Relaxed structures: amorphous As20Ga15Ge9Te56

A learned potential made each cell by melting and quenching, and DFT then relaxed it at 0 K.

A cell of the glass, with its volume free (As19Ga15Ge9Te55), relaxed in r2SCAN+rVV10:
98
Lattice="14.7438 0 0 0 14.7438 0 0 0 14.7438" pbc="T T T"
Te 1.194 1.53 0.192
Te 9.553 6.122 0.292
Te 2.569 12.757 0.309
As 6.439 8.587 0.454
Ga 8.038 10.401 0.619
As 4.119 10.724 0.914
Ge 2.29 8.853 1.007
As 12.68 3.69 1.189
Ga 7.927 1.303 1.391
Ga 7.641 4.87 1.535
Te 6.599 12.377 1.73
Te 12.476 0.259 1.781
Te 9.184 13.833 2.049
Te 0.542 10.931 2.116
As 14.393 2.081 2.249
Ge 3.848 5.826 2.462
Te 9.41 3.11 2.625
Te 13.483 8.63 2.612
Te 9.639 9.862 2.606
Te 5.682 0.999 2.875
Ge 0.447 6.388 3
Te 2.789 3.741 3.519
Te 2.647 7.909 3.569
Te 6.265 5.666 3.681
Te 11.064 6.317 3.819
Ga 7.666 10.971 3.857
Te 1.165 14.423 3.916
Ga 7.852 0.063 4.239
Te 12.12 12.303 4.277
Te 5.442 9.749 4.471
Ge 5.315 3.141 4.59
Te 12.557 2.405 5.101
Te 8.543 2.461 5.189
Ga 13.897 8.799 5.267
Ga 14.482 12.723 5.369
Ga 12.564 4.987 5.512
As 1.771 1.559 5.614
As 9.239 6.049 5.693
Te 1.08 10.511 5.658
Te 0.077 6.291 5.776
Te 8.1 12.733 5.839
Te 3.895 12.725 6.045
Te 8.665 8.609 6.405
As 5.96 8.169 6.481
Te 10.994 13.439 6.551
Te 11.833 9.481 6.682
Ge 14.347 1.573 6.768
Ga 3.196 0.221 7.087
Te 5.696 1.397 7.153
Te 10.914 5.26 7.626
Te 13.801 13.903 7.66
Te 2.891 4.132 7.833
Te 7.055 5.266 8.049
Te 2.119 8.335 8.133
Ga 4.736 12.144 8.393
Ga 11.642 7.692 8.527
Te 5.94 9.715 8.713
Ga 5.31 3.513 8.825
Te 14.004 3.033 8.898
As 1.205 6.108 9.121
Te 6.546 14.125 9.058
Te 9.304 8.68 9.582
Te 2.405 0.163 9.66
Ge 1.727 2.738 9.747
As 3.721 9.07 10.073
Te 12.367 11.198 10.065
Ga 8.169 6.278 10.183
Te 3.018 11.593 10.311
Te 13.331 7.08 10.442
Te 10.932 1.43 10.777
Ga 4.901 0.274 10.911
As 8.858 2.893 10.994
Te 5.084 2.846 11.293
Te 10.196 5.01 11.317
Te 2.323 6.102 11.491
Ge 13.143 9.384 11.693
Te 6.238 6.688 11.806
Te 9.582 13.949 11.82
Te 14.044 14.259 11.79
As 1.739 3.608 12.097
As 14.006 3.745 12.088
As 6.233 11.226 12.123
Ga 11.901 12.788 12.097
As 9.418 9.092 12.384
Te 0.725 9.652 12.888
Te 5.625 13.62 13.039
As 8.533 11.304 13.092
Ge 13.875 1.593 13.331
Ge 7.883 7.5 13.606
As 11.593 8.993 13.603
As 4.909 9.632 13.588
Te 7.615 1.923 13.656
Te 13.848 5.268 14.225
Te 11.803 11.452 14.411
As 0.092 11.775 14.373
As 11.761 1.879 14.539
Te 5.883 3.908 14.623
Te 3.58 6.359 14.729

A cell of the glass, with its volume free (As21Ga15Ge9Te57), relaxed in r2SCAN+rVV10:
102
Lattice="14.8881 0 0 0 14.8881 0 0 0 14.8881" pbc="T T T"
Ga 1.099 7.304 0.425
Ga 1.784 0.772 0.461
As 7.466 9.151 0.497
Ge 12.545 7.337 0.648
Ga 1.52 11.844 0.662
As 5.769 7.385 0.971
Ga 11.316 10.531 1.008
As 11.885 4.085 1.106
Te 13.238 14.834 1.238
As 14.33 4.316 1.412
Te 3.264 13.664 1.421
Te 2.83 5.684 1.791
Te 5.935 4.477 1.884
Ge 4.087 8.954 1.876
Te 10.456 8.22 2.005
As 14.318 6.667 2.175
Ga 9.148 1.362 2.329
Te 4.719 1.947 2.526
Te 7.5 14.248 2.51
Te 8.608 3.95 2.583
Te 11.118 12.547 2.636
Te 0.519 1.91 2.783
Te 0.248 11.163 2.81
Te 5.346 10.78 3.218
As 2.474 7.821 3.337
Te 11.228 1.125 4.017
As 2.763 2.987 3.973
As 2.288 12.336 4.051
Te 9.22 11.338 4.222
Ga 6.279 0.688 4.329
Te 6.602 8.461 4.343
Te 0.765 14.431 4.794
Ge 4.213 7.64 5.023
Te 11.338 4.811 5.293
Te 0.657 5.234 5.35
Te 12.563 8.515 5.29
Ge 2.773 1.085 5.63
Te 4.583 5.103 5.714
Te 4.61 14.132 5.72
As 10.329 7.19 5.76
Ge 11.138 10.624 5.795
Te 7.513 2.305 5.955
Te 12.798 12.569 6.015
As 10.552 2.048 6.425
Te 7.178 5.944 6.399
Te 1.674 10.831 6.402
Ga 13.513 4.532 6.811
Te 13.351 1.87 6.86
As 3.527 9.113 6.989
Ga 2.266 4.598 7.252
Te 5.859 10.046 7.725
Ge 6.999 0.494 7.907
Te 2.534 2.127 8.01
Te 9.772 9.989 7.984
As 10.931 7.637 8.15
Te 9.757 14.765 8.156
Ga 6.569 7.551 8.388
Ga 13.467 11.987 8.416
Te 0.279 13.843 8.984
Te 14.132 9.552 9.056
Te 13.671 5.502 9.233
Ga 2.962 8.252 9.311
As 13.322 0.737 9.445
Te 10.091 4.093 9.404
Te 1.566 5.879 9.463
Te 8.906 6.733 9.753
Te 6.446 2.476 9.915
Te 4.818 6.581 10.032
Te 11.345 12.01 10.146
Te 3.725 13.866 10.273
Te 2.308 10.393 10.631
Ga 9.713 0.342 10.828
As 4.733 11.526 10.884
Te 0.23 1.907 10.964
Te 7.726 13.432 11.098
Ga 5.702 0.324 11.244
Ge 8.777 2.626 11.16
Te 7.786 9.451 11.168
As 13.054 10.259 11.374
Te 11.712 8.02 11.511
Te 11.892 14.202 11.877
Te 13.187 3.099 12.609
Te 7.164 6.021 12.681
Ge 9.724 8.94 12.882
Te 0.393 6.526 12.964
Ge 6.164 9.442 13.298
Te 0.431 12.524 13.295
As 4.986 11.625 13.384
As 4.945 7.249 13.519
Te 8.405 3.439 13.694
As 6.991 13.133 13.686
Te 5.681 0.541 13.826
Te 9.895 11.292 13.842
As 14.762 0.051 13.953
Te 2.677 2.885 14.017
Ga 0.399 4.155 13.985
As 11.673 5.57 14.059
Te 9.715 0.909 14.552
As 8.955 7.305 14.6
Te 2.609 9.48 14.662
Te 13.517 9.624 14.739
Ga 12.084 1.92 14.828

A cell of the glass, with its volume free (As19Ga15Ge9Te55), relaxed in r2SCAN+rVV10:
98
Lattice="14.786 0 0 0 14.786 0 0 0 14.786" pbc="T T T"
As 12.441 3.905 0.396
Te 5.961 7.277 0.647
Te 6.826 12.674 0.931
Te 11.285 6.087 1.3
As 3.063 1.422 1.399
Te 14.049 0.524 1.546
Ge 5.551 1.659 1.528
Ge 1.022 13.338 1.63
Ga 12.539 13.225 2.033
Te 3.646 10.374 2.193
Ga 0.639 5.508 2.27
Ga 13.268 9.491 2.393
Te 7.524 8.616 2.497
As 3.244 13.94 2.532
Te 9.952 2.292 2.596
Te 6.189 3.945 2.602
Te 3.031 6.39 2.62
Ge 6.168 10.856 2.685
Te 6.371 0.03 3.412
Te 10.805 9.83 3.408
Te 14.447 11.751 3.35
Ge 2.461 2.271 3.648
Te 14.026 7.246 3.694
Te 10.464 13.705 3.697
Ga 7.708 2.231 3.932
As 1.755 8.077 4.165
Te 0.246 3.597 4.296
As 11.609 2.872 4.497
Te 2.197 14.729 4.894
Te 10.356 6.92 5.132
As 11.63 11.666 5.087
Te 6.543 11.331 5.239
Te 4.084 3.617 5.298
Ge 11.307 0.621 5.576
As 4.625 9.525 5.553
Te 2.56 11.121 5.879
Te 10.202 4.341 6.226
Ga 4.023 1.184 6.548
Te 7.642 2.508 6.538
As 1.63 4.295 6.481
Te 2.319 6.884 6.491
As 13.203 14.263 6.744
Te 13.614 9.54 6.768
Te 6.576 6.521 7.136
Ga 11.933 7.578 7.125
Te 9.935 11.502 7.099
As 8.187 8.583 7.227
Te 6.221 0.147 7.257
As 9.684 0.396 7.465
Te 13.374 5.569 7.955
Ga 0.163 7.65 7.955
As 4.573 9.149 8.049
As 11.385 13.413 8.219
Te 2.157 1.546 8.353
Te 13.232 1.456 8.462
As 2.892 10.998 8.516
As 10.691 2.251 8.716
Te 6.804 10.352 8.702
As 9.981 7.994 8.911
Te 4.548 12.883 9.296
Ga 6.8 5.883 9.667
As 2.824 6.43 10.013
Te 9.394 5.814 10.147
Ga 2.528 14.286 10.088
Te 5.794 3.439 10.241
Te 1.259 8.505 10.155
Ga 3.154 2.905 10.472
Te 0.363 12.916 10.481
Te 9.049 12.252 10.715
Ge 11.627 12.887 10.728
Te 9.441 1.159 10.827
Te 1.196 4.557 10.764
Ge 10.04 9.759 10.822
Te 12.564 10.409 10.869
Te 6.048 7.799 11.393
Te 13.442 2.143 11.874
Te 12.836 6.296 11.983
Ga 11.517 0.267 12.137
Te 3.116 0.931 12.189
Ge 3.777 6.752 12.279
As 11.72 4.063 12.768
Ga 6.178 3.534 12.935
As 14.491 13.602 12.903
Ga 7.681 7.061 13.371
Te 9.568 8.925 13.371
Te 6.136 11.114 13.469
Ge 0.622 1.133 13.581
Te 8.429 4.619 13.605
Te 2.411 8.507 13.561
Te 3.996 4.685 13.856
Te 6.581 1.15 13.985
Ga 11.875 7.597 14.034
Te 1.722 12.416 14.117
Te 10.281 14.582 14.351
Te 13.577 9.507 14.642
Ga 4.54 9.46 14.69
Te 11.52 12.111 14.736
Te 0.169 4.547 14.761

A cell of the glass, with its volume free (As21Ga15Ge9Te57), relaxed in r2SCAN+rVV10:
102
Lattice="14.8822 0 0 0 14.8822 0 0 0 14.8822" pbc="T T T"
Te 4.08 9.912 0.032
As 5.241 13.29 0.445
Ga 8.572 6.786 0.516
Te 1.693 6.678 1.098
Te 14.154 10.175 1.101
As 3.153 12.137 1.137
Te 7.04 11.369 1.303
Te 12.381 6.181 1.403
Te 0.16 14.648 1.444
Te 3.917 3.562 1.631
Te 8 0.654 1.745
Ga 14.209 2.376 1.691
Te 11.585 2.119 1.913
Te 8.377 4.426 1.879
Te 9.32 8.69 2.044
Ga 5.781 5.351 2.125
Te 11.24 12.533 2.168
Ga 8.746 12.981 2.535
Ge 13.512 8.172 2.638
As 5.726 14.432 2.562
Ge 4.441 1.558 3.199
Te 4.172 10.932 3.268
As 0.801 7.238 3.454
Te 5.253 7.531 3.464
Te 0.543 3.356 3.757
Ga 7.743 8.018 4.023
Te 2.316 0.367 4.195
As 11.719 1.102 4.323
Ge 9.682 4.374 4.298
Te 1.599 9.65 4.298
Ge 8.011 1.09 4.416
Ga 11.958 12.086 4.617
Te 12.051 5.367 4.972
Te 12.659 9.355 5.004
Ga 13.243 2.874 5.065
Te 14.337 13.136 5.112
Te 7.913 13.396 5.055
Te 3.792 12.991 5.198
Te 5.867 2.272 5.281
As 9.861 2.223 5.484
Te 8.498 10.043 5.502
Te 7.821 5.739 5.558
Te 3.548 6.002 6.376
Ga 2.891 8.556 6.467
Ge 10.482 8.73 6.5
Te 10.408 13.207 6.476
Te 5.101 9.96 6.674
As 1.26 3.954 7.101
As 14.558 11.801 7.402
Ge 9.313 6.732 7.464
Te 13.743 2.651 7.657
Ga 12.557 5.031 7.657
Te 2.974 2.091 7.782
Te 14.445 6.829 7.756
Te 12.806 13.65 8.315
As 3.835 13.109 8.625
Te 1.67 9.406 8.665
Te 11.466 9.734 8.655
Te 1.2 13.455 8.762
As 6.788 1.087 8.947
Ge 3.948 10.658 8.935
As 3.287 6.105 9.011
Te 7.461 7.749 8.979
Te 7.79 11.93 8.971
Te 10.472 5.157 9.142
Te 9.389 1.035 9.21
Te 6.704 3.683 9.152
As 1.008 5.166 9.23
Ga 4.113 3.781 9.445
Ga 9.114 9.632 9.734
Ga 9.351 13.571 10.317
Te 0.127 1.394 10.817
Te 11.811 12.8 10.807
Te 3.807 13.801 11.138
As 12.341 1.217 11.15
Te 4.951 9.835 11.222
Ge 6 0.339 11.266
Te 12.276 3.868 11.538
Ga 7.012 11.383 11.46
As 3.263 3.019 11.685
As 13.546 9.708 11.904
Te 2.815 7.039 12.099
Te 13.851 7.131 12.184
Te 9.098 9.92 12.344
Te 8.694 2.626 12.423
Te 7.779 13.699 12.581
As 5.908 5.21 12.723
Te 0.948 10.578 12.729
As 4.902 1.709 13.008
Te 9.719 6.469 13.038
Ge 0.429 1.339 13.343
As 3.533 4.844 13.319
As 10.666 3.941 13.592
Te 11.682 0.616 13.665
As 13.971 14.248 13.913
As 6.646 3.234 14.009
Ga 12.05 7.38 13.999
Ga 1.936 8.551 14.118
Te 11.982 10.096 14.197
Te 14.832 3.634 14.404
Te 2.523 0.386 14.718
Te 5.978 6.892 14.761

A cell of the glass, with its volume free (As19Ga15Ge9Te55), relaxed in r2SCAN+rVV10:
98
Lattice="14.6034 0 0 0 14.6034 0 0 0 14.6034" pbc="T T T"
Ga 1.111 10.542 0.17
Ga 7.128 8.688 0.297
Te 12.795 14.155 0.376
Ga 12.084 8.886 0.518
Te 6.074 11.094 0.473
Te 12.024 2.39 0.581
Te 3.312 2.98 0.959
Ga 7.99 5.276 1.098
Te 13.369 11.071 1.177
Te 9.089 13.931 1.29
Te 7.319 2.715 1.412
Te 5.944 6.779 1.52
Te 2.822 8.997 1.464
Te 9.6 9.217 1.556
Te 13.443 6.983 1.933
As 10.305 5.251 2.078
Te 4.897 14.294 2.484
Ga 5.057 2.396 2.821
Te 0.125 2.426 2.942
Ga 1.042 7.979 3.087
Te 1.065 12.887 3.214
Ga 13.646 14.601 3.166
Ge 9.886 7.285 3.347
Te 11.469 13.24 3.82
Ge 3.372 10.562 3.882
Te 10.335 3.542 4.039
Te 7.215 11.179 3.966
As 2.77 0.018 4.124
Te 1.817 5.741 4.262
Te 11.88 8.558 4.534
Ge 6.091 13.438 4.66
As 13.877 5.133 4.81
Te 7.976 6.843 4.986
Te 0.939 9.806 5.021
Te 7.965 0.56 5.09
Te 4.819 3.576 5.067
Te 4.619 8.423 5.125
As 1.147 2.134 5.429
As 13.811 0.587 5.705
As 12.617 11.752 5.684
Ga 9.578 5.094 6.033
Te 3.876 13.06 6.044
As 6.829 9.779 6.146
As 13.289 7.097 6.24
Ga 6.566 2.287 6.486
Ge 2.309 7.883 6.504
As 12.328 2.34 6.654
As 14.368 3.776 6.813
Te 10.213 11.594 6.801
As 10.408 14.166 7.095
As 14.048 13.251 7.176
Te 11.548 5.752 7.656
Te 8.292 3.746 7.857
Te 6.266 11.7 7.87
Te 3.591 5.409 8.101
Te 2.758 1.431 8.345
Te 5.493 1.01 8.55
Te 6.781 7.583 8.57
Te 2.751 9.57 8.807
As 12.24 13.75 8.762
Te 13.455 9.801 8.894
As 12.53 1.581 9.03
Te 8.728 14.454 9.086
Te 10.841 8.804 9.221
Ga 5.366 9.66 9.283
As 2.145 3.739 9.528
Ga 2.556 7.144 9.813
As 10.239 1.881 10.029
Te 0.155 6.231 10.159
Te 9.727 11.181 10.19
Te 6.219 3.786 10.522
Ga 6.19 6.448 10.856
Te 0.427 13.035 10.945
Te 11.957 4.349 11.261
Ge 13.485 10.8 11.423
Te 3.707 0.479 11.627
As 3.744 3.804 11.563
Ge 3.019 12.46 11.844
Te 5.34 10.018 11.86
Te 11.214 0.268 11.97
Te 3.811 6.494 12.101
Te 7.634 8.242 12.314
Te 7.312 14.418 12.325
Te 1.124 9.493 12.37
Te 0.704 2.079 12.544
Ga 14.397 7.223 12.546
Ge 12.737 2.338 12.663
Te 11.837 7.957 12.694
Te 10.121 11.341 12.972
Te 8.687 5.279 13.138
Ga 0.349 14.229 13.374
Ge 11.341 5.407 13.647
As 5.241 0.528 13.773
Ge 9.32 1.265 13.993
As 5.465 2.998 14.029
Ga 8.037 12.465 14.009
Te 2.373 12.878 14.497
Te 0.324 5.643 14.56

A cell of the glass, with its volume free (As21Ga15Ge9Te57), relaxed in r2SCAN+rVV10:
102
Lattice="14.9687 0 0 0 14.9687 0 0 0 14.9687" pbc="T T T"
Ga 10.41 6.072 0.04
Te 5.605 3.882 0.122
Te 1.651 2.066 0.179
Ga 12.216 14.471 0.362
Te 8.092 0.622 0.635
Te 8.252 7.431 0.563
Ge 9.942 2.438 0.928
As 2.034 4.475 1.126
Te 4.514 13.973 1.262
Te 14.549 5.314 1.37
Te 12.338 1.759 1.618
Te 10.984 12.589 1.577
Te 13.627 9.412 1.766
Ga 6.407 12.372 1.988
As 1.125 8.77 2.22
Te 11.157 5.444 2.498
As 8.977 3.965 2.594
Te 5.394 6.081 2.57
As 1.563 11.224 2.615
Te 5.298 9.987 2.688
Ge 7.636 0.729 3.223
Te 1.128 0.129 3.411
Ga 3.649 14.497 3.632
Te 5.231 1.802 3.677
As 2.213 3.455 3.995
Te 9.449 10.279 4.003
Te 7.774 13.279 4.094
As 9.487 2.108 4.167
Ge 3.408 11.04 4.241
Te 3.22 5.902 4.288
As 14.822 11.261 4.416
Te 7.682 6.683 4.452
Ge 7.118 9.255 4.491
As 0.042 4.435 4.81
As 10.17 8.037 5.169
Ge 0.479 13.469 5.321
Te 13.722 2.173 5.364
As 4.364 12.981 5.419
Te 14.531 7.77 5.463
As 2.895 9.158 5.709
As 8.556 3.091 6.224
Te 5.873 3.319 6.2
Te 11.985 11.806 6.161
Te 11.233 5.293 6.338
As 0.676 9.99 6.422
Te 2.537 2.57 6.532
Te 13.341 14.233 6.652
As 1.344 4.915 6.907
Te 6.647 10.235 6.862
Te 2.373 13.29 7.082
As 9.147 0.939 7.402
Ga 12.519 3.202 7.413
Ga 13.246 6.715 7.453
Te 9.872 8.767 7.687
As 4.143 9.931 7.692
Te 10.022 12.55 7.918
Te 6.983 5.886 8.109
Ga 9.598 6.166 8.263
Te 6.196 13.925 8.344
Te 14.391 4.639 8.76
Ge 6.035 2.681 8.921
Te 4.128 7.588 8.884
Te 11.049 1.798 9.026
Te 12.589 8.709 9.05
As 7.657 0.85 9.392
Te 3.595 1.887 9.469
Te 1.959 8.53 10.308
Ge 10.943 11.768 10.288
As 6.78 4.543 10.417
Te 10.546 5.283 10.461
Ga 5.038 13.148 10.54
Te 13.514 12.17 10.578
Te 2.322 12.741 10.828
Te 5.855 10.652 10.876
Te 14.865 1.344 11.076
As 4.501 5.211 11.24
Ga 11.242 7.633 11.163
Te 9.618 9.66 11.369
Ga 3.252 10.39 11.598
Te 9.372 13.418 11.598
As 3.853 2.917 11.822
Te 0.874 5.293 12.218
Ga 13.68 14.189 12.205
Te 3.988 14.365 12.566
Ga 1.423 2.688 12.692
Te 12.518 3.088 12.711
Te 11.181 0.156 12.824
Te 7.489 7.798 12.919
Te 0.165 9.544 12.956
Te 5.896 1.836 13.117
Ga 6.28 10.121 13.487
Te 9.882 3.795 13.625
As 4.911 5.949 13.591
Te 12.274 7.374 13.643
Ga 13.74 5.145 13.851
Ge 2.475 6.028 14.185
Te 3.677 10.218 14.224
Te 11.193 11 14.309
Te 14.665 13.571 14.61
Ga 13.763 11.014 14.657
Ge 1.733 8.42 14.758
Te 7.723 11.779 14.797
